Relaxed crystal structures

Ba3Ir4Ge4 (I-43m), relaxed in r2SCAN:
{"group": "I-43m", "cell": {"a": 7.865}, "sites": [["Ba", "6b", 0, 0.5, 0.5], ["Ir", "8c", 0.1295, 0.1295, 0.1295], ["Ge", "8c", 0.3122, 0.3122, 0.3122]]}

K2BaGe4 (R3m), relaxed in r2SCAN:
{"group": "R3m", "cell": {"a": 6.788, "c": 17.426}, "sites": [["Ge", "3a", 0, 0, 0.0878], ["Ge", "9b", 0.8755, 0.1245, 0.9673], ["Ba", "3a", 0, 0, 0.2763], ["K", "3a", 0, 0, 0.5041], ["K", "3a", 0, 0, 0.7773]]}

Cs2BaGe4 (R3m), relaxed in r2SCAN:
{"group": "R3m", "cell": {"a": 6.913, "c": 18.405}, "sites": [["Ge", "3a", 0, 0, 0.0793], ["Ge", "9b", 0.8774, 0.1226, 0.9652], ["Ba", "3a", 0, 0, 0.2632], ["Cs", "3a", 0, 0, 0.4833], ["Cs", "3a", 0, 0, 0.775]]}

Cs2BaGe4 (I-42m), relaxed in r2SCAN:
{"group": "I-42m", "cell": {"a": 8.319, "c": 8.109}, "sites": [["Ge", "8i", 0.1125, 0.1125, 0.1033], ["Ba", "2b", 0, 0, 0.5], ["Cs", "4d", 0, 0.5, 0.25]]}
